Crystal record: TlBiBr4 (Cmmm)

This crystal was built from TlSbI4 (Cmmm; itself a randomly generated crystal) by replacing Sb by Bi, then replacing I by Br.

The geometry is from PBEsol (VASP, 450 eV cutoff) under symmetry constraints. Single-point runs followed with G0W0@PBE (ABINIT). Values from the machine-learned potential PET-OMAD-S follow a separate relaxation.

Computing times, on virtual CPUs of a shared server
Method | k-points | One run
PBEsol (VASP) | 4×4×6 | not given
GLLB-SC (GPAW) | 4×4×6 | 74 s on 2 CPUs
HSE06@PBE (GPAW) | 2×2×3 | 39 s on 2 CPUs
G0W0@PBE (ABINIT) | 2×2×3 | not given
PET-OMAD-S | n/a | under 1 s on 1 CPU
One run is the wall time to compute the 6-atom cell from scratch, at fixed geometry with those k-points, plus any analysis of its bands, orbitals and charges, which differs between methods.

The G0W0@PBE gap is rough, as its k-mesh is coarse. Spin-orbit coupling is left out of the properties listed below, though the crystal holds Bi and Tl. The formation energy's elemental references include the Br2 molecule. In PBEsol, the valence edge lies off the points of symmetry and was only roughly located, which at times puts the hole mass 10% or more off.

{"space_group": "Cmmm (No. 65)", "abc_angstrom": [10.281, 10.548, 4.294], "angles": [90, 90, 90], "sites": [["Bi", "2b", 0, 0.5, 0], ["Br", "4g", 0.2266, 0, 0], ["Br", "4j", 0, 0.3144, 0.5], ["Tl", "2d", 0, 0, 0.5]]}

Property | Method and value
Band gap (eV) | PBEsol gives 1.09, G0W0@PBE gives 2.25
Formation energy (eV/atom) | PBEsol gives −0.860, PET-OMAD-S gives −0.846
Volume per atom (Å³) | PBEsol gives 38.81, PET-OMAD-S gives 38.90
Harmonic-mean electron mass (m_e) | PBEsol gives 0.368
Harmonic-mean hole mass (m_e) | PBEsol gives 0.50
Highest TO phonon at Γ (cm⁻¹) | PBEsol gives 157, PET-OMAD-S gives 154

In PBEsol the gap is indirect; the valence edge is mainly Br p and Tl s; the conduction edge is mainly Bi p. GLLB-SC in the program GPAW disagrees on the harmonic-mean electron mass, giving 0.472 m_e.

At 0 K, PBEsol finds a vibration that is very soft or unstable.